Relaxed structures: Fm-3m YP(100) on F-43m ZnSe(100)

2 cells of YP(100) on 2 of ZnSe(100), with [010] along [001]; the film is strained by −0.4% and −0.4% in the plane and +0.3% along its normal. The learned potential PET-MAD placed the film on the substrate, for up to three pairs of terminations. DFT then relaxed up to 6 Å on each side of the interface, with the rest of the substrate held and the rest of the film rigid, and the same atoms of each slab alone.

The interface (10 P, 14 Se, 10 Y and 14 Zn atoms), relaxed in r2SCAN+rVV10:
48
Lattice="3.9914 3.9914 0 -3.9914 3.9914 0 0 0 44.8" pbc="T T F"
Zn 1.99 2.002 6.691
Se -0.246 1.996 6.814
Se 0.238 5.988 6.81
Zn -0.005 3.993 8.277
Zn 3.988 3.991 8.277
Se -2 4.002 9.706
Se 1.991 3.98 9.705
Zn -1.996 1.996 11.117
Zn 1.996 1.996 11.117
Se 0 1.996 12.529
Se 0 5.987 12.529
Zn 0 0 13.94
Zn 0 3.991 13.94
Se -1.996 3.991 15.351
Se 1.996 3.991 15.351
Zn -1.996 1.996 16.762
Zn 1.996 1.996 16.762
Se 0 1.996 18.173
Se 0 5.987 18.173
Zn 0.028 3.991 19.577
Zn 3.967 3.991 19.586
Se -1.987 3.99 20.948
Se 1.991 3.991 21.022
Zn -1.973 2.052 22.405
Zn -1.973 5.929 22.403
Se 0.004 1.833 23.815
Se 0.003 6.146 23.815
Zn 0.536 3.99 24.611
P 1.715 3.99 26.699
Y -0.236 1.942 26.796
P -2.169 3.99 26.772
Y -0.236 6.037 26.796
P -0.25 1.973 29.601
Y -2.236 3.989 29.587
Y 1.729 3.989 29.611
P -0.25 6.005 29.601
Y -0.25 1.993 32.436
P -2.245 3.988 32.436
P 1.746 3.988 32.436
Y -0.25 5.984 32.436
P -0.253 1.995 35.257
Y -2.246 3.99 35.282
Y 1.745 3.99 35.282
P -0.253 5.986 35.257
Y -0.25 1.997 38.014
Y -0.25 5.988 38.014
P -2.245 3.992 38.133
P 1.746 3.992 38.133

The strained slab of Fm-3m YP(100) alone (10 P and 10 Y atoms), relaxed in r2SCAN+rVV10:
20
Lattice="3.9914 3.9914 0 -3.9914 3.9914 0 0 0 25.6" pbc="T T F"
P -2.235 3.989 7.103
P 1.757 3.989 7.103
Y -0.239 1.994 7.222
Y -0.239 5.985 7.222
P -0.242 1.992 9.979
Y -2.236 3.987 9.953
Y 1.756 3.987 9.953
P -0.242 5.983 9.979
Y -0.237 1.99 12.8
P -2.233 3.986 12.8
P 1.759 3.986 12.8
Y -0.237 5.982 12.8
P -0.24 1.992 15.621
Y -2.233 3.988 15.647
Y 1.758 3.988 15.647
P -0.24 5.984 15.621
Y -0.238 1.994 18.378
Y -0.238 5.986 18.378
P -2.233 3.989 18.497
P 1.759 3.989 18.497

The interface (10 P, 14 Se, 10 Y and 14 Zn atoms), relaxed in r2SCAN+rVV10:
48
Lattice="3.9914 3.9914 0 -3.9914 3.9914 0 0 0 48" pbc="T T F"
Se -0.01 1.993 6.921
Zn -0.003 0.492 8.647
Zn 0 3.499 8.644
Se -1.997 3.993 9.965
Se 1.991 3.994 9.968
Zn -1.974 5.989 11.395
Zn 1.976 5.99 11.396
Se 0 1.996 12.801
Se 0 5.987 12.801
Zn 0 0 14.212
Zn 0 3.991 14.212
Se -1.996 3.991 15.623
Se 1.996 3.991 15.623
Zn -1.996 1.996 17.035
Zn 1.996 1.996 17.035
Se 0 1.996 18.446
Se 0 5.987 18.446
Zn 0 0 19.857
Zn 0 3.991 19.857
Se -1.995 3.988 21.276
Se 1.996 3.989 21.26
Zn 2 2.01 22.674
Zn 2 5.965 22.676
Se 0.006 1.991 24.104
Se 0.004 5.983 24.104
Zn -3.542 3.988 25.441
Zn -0.436 3.988 25.44
Se -1.988 3.971 27.167
P 0.062 3.953 29.709
P 3.932 3.953 29.71
Y -1.994 5.929 29.753
Y 1.997 5.97 29.754
Y 0.006 3.953 32.541
P -1.994 5.937 32.544
P 1.997 5.961 32.544
Y -0.003 7.945 32.541
P 0.002 3.954 35.38
Y -1.994 5.949 35.38
Y 1.997 5.949 35.38
P 0.002 7.945 35.38
Y 0.001 3.955 38.227
P -1.998 5.951 38.2
P 1.994 5.951 38.2
Y 0.001 7.947 38.227
Y -1.995 5.953 40.957
Y 1.997 5.953 40.957
P 0.002 3.957 41.077
P 0.002 7.948 41.077
